Relaxed structures: VIr3In2

Films of VIr3In2 with (110) faces were cut to different thicknesses. Each has the bulk's composition, and bare surfaces. The in-plane lattice was held at the bulk's, and all atoms relaxed.

The (110) surface of VIr3In2 (P4/mmm), 4.1 Å film, relaxed in r2SCAN (VASP):
12
Lattice="11.0193 0 0 0 4.1534 0 0 0 15.0518" pbc="T T F"
In 3.392 2.077 6.27
In 7.628 2.077 6.27
V 0 2.077 6.508
Ir 1.42 0 6.555
Ir 9.6 0 6.555
Ir 5.51 0 6.89
Ir 5.51 2.077 8.162
V 0 0 8.544
Ir 1.42 2.077 8.496
Ir 9.6 2.077 8.496
In 3.392 0 8.781
In 7.628 0 8.781

The (110) surface of VIr3In2 (P4/mmm), 4.1 Å film, relaxed in PBEsol (GPAW):
12
Lattice="11.0496 0 0 0 4.1026 0 0 0 15.0518" pbc="T T F"
In 3.42 2.051 6.275
In 7.629 2.051 6.275
V 0 2.051 6.519
Ir 1.443 0 6.568
Ir 9.606 0 6.568
Ir 5.525 0 6.877
Ir 5.525 2.051 8.175
V 0 0 8.533
Ir 1.443 2.051 8.483
Ir 9.606 2.051 8.483
In 3.42 0 8.777
In 7.629 0 8.777

The (110) surface of VIr3In2 (P4/mmm), 6.2 Å film, relaxed in r2SCAN (VASP):
18
Lattice="11.0193 0 0 0 4.1534 0 0 0 17.1035" pbc="T T F"
In 3.63 2.077 6.105
In 7.39 2.077 6.105
Ir 1.57 0 6.639
Ir 5.51 0 6.55
Ir 9.449 0 6.639
V 0 2.077 6.82
V 0 0 8.552
In 3.651 0 8.552
In 7.369 0 8.552
Ir 1.727 2.077 8.552
Ir 5.51 2.077 8.552
Ir 9.293 2.077 8.552
V 0 2.077 10.283
Ir 1.57 0 10.465
Ir 9.449 0 10.465
Ir 5.51 0 10.553
In 3.63 2.077 10.998
In 7.39 2.077 10.998

The (110) surface of VIr3In2 (P4/mmm), 6.2 Å film, relaxed in PBEsol (GPAW):
18
Lattice="11.0496 0 0 0 4.1026 0 0 0 17.1035" pbc="T T F"
In 3.645 2.051 6.118
In 7.404 2.051 6.118
Ir 5.525 0 6.598
Ir 1.636 0 6.676
Ir 9.413 0 6.676
V 0 2.051 6.806
V 0 0 8.552
In 3.657 0 8.552
In 7.392 0 8.552
Ir 1.696 2.051 8.552
Ir 5.525 2.051 8.552
Ir 9.353 2.051 8.552
V 0 2.051 10.297
Ir 1.636 0 10.428
Ir 9.413 0 10.428
Ir 5.525 0 10.506
In 3.645 2.051 10.985
In 7.404 2.051 10.985

The (110) surface of VIr3In2 (P4/mmm), 8.2 Å film, relaxed in r2SCAN (VASP):
24
Lattice="11.0193 0 0 0 4.1534 0 0 0 19.1553" pbc="T T F"
In 3.554 2.077 6.062
In 7.465 2.077 6.062
Ir 5.51 0 6.415
Ir 1.492 0 6.679
Ir 9.528 0 6.679
V 0 2.077 6.922
In 3.706 0 8.415
In 7.314 0 8.415
Ir 5.51 2.077 8.507
Ir 1.757 2.077 8.603
Ir 9.262 2.077 8.603
V 0 0 8.712
V 0 2.077 10.444
Ir 1.757 0 10.553
Ir 5.51 0 10.648
Ir 9.262 0 10.553
In 3.706 2.077 10.74
In 7.314 2.077 10.74
V 0 0 12.233
Ir 1.492 2.077 12.476
Ir 9.528 2.077 12.476
Ir 5.51 2.077 12.74
In 3.554 0 13.093
In 7.465 0 13.093

The (110) surface of VIr3In2 (P4/mmm), 8.2 Å film, relaxed in PBEsol (GPAW):
24
Lattice="11.0496 0 0 0 4.1026 0 0 0 19.1553" pbc="T T F"
In 3.583 2.051 6.087
In 7.467 2.051 6.087
Ir 5.525 0 6.46
Ir 1.539 0 6.697
Ir 9.511 0 6.697
V 0 2.051 6.914
In 3.708 0 8.434
In 7.342 0 8.434
Ir 5.525 2.051 8.522
Ir 1.739 2.051 8.606
Ir 9.31 2.051 8.606
V 0 0 8.699
Ir 1.739 0 10.549
Ir 9.31 0 10.549
V 0 2.051 10.456
Ir 5.525 0 10.633
In 3.708 2.051 10.721
In 7.342 2.051 10.721
V 0 0 12.241
Ir 1.539 2.051 12.458
Ir 9.511 2.051 12.458
Ir 5.525 2.051 12.695
In 3.583 0 13.068
In 7.467 0 13.068
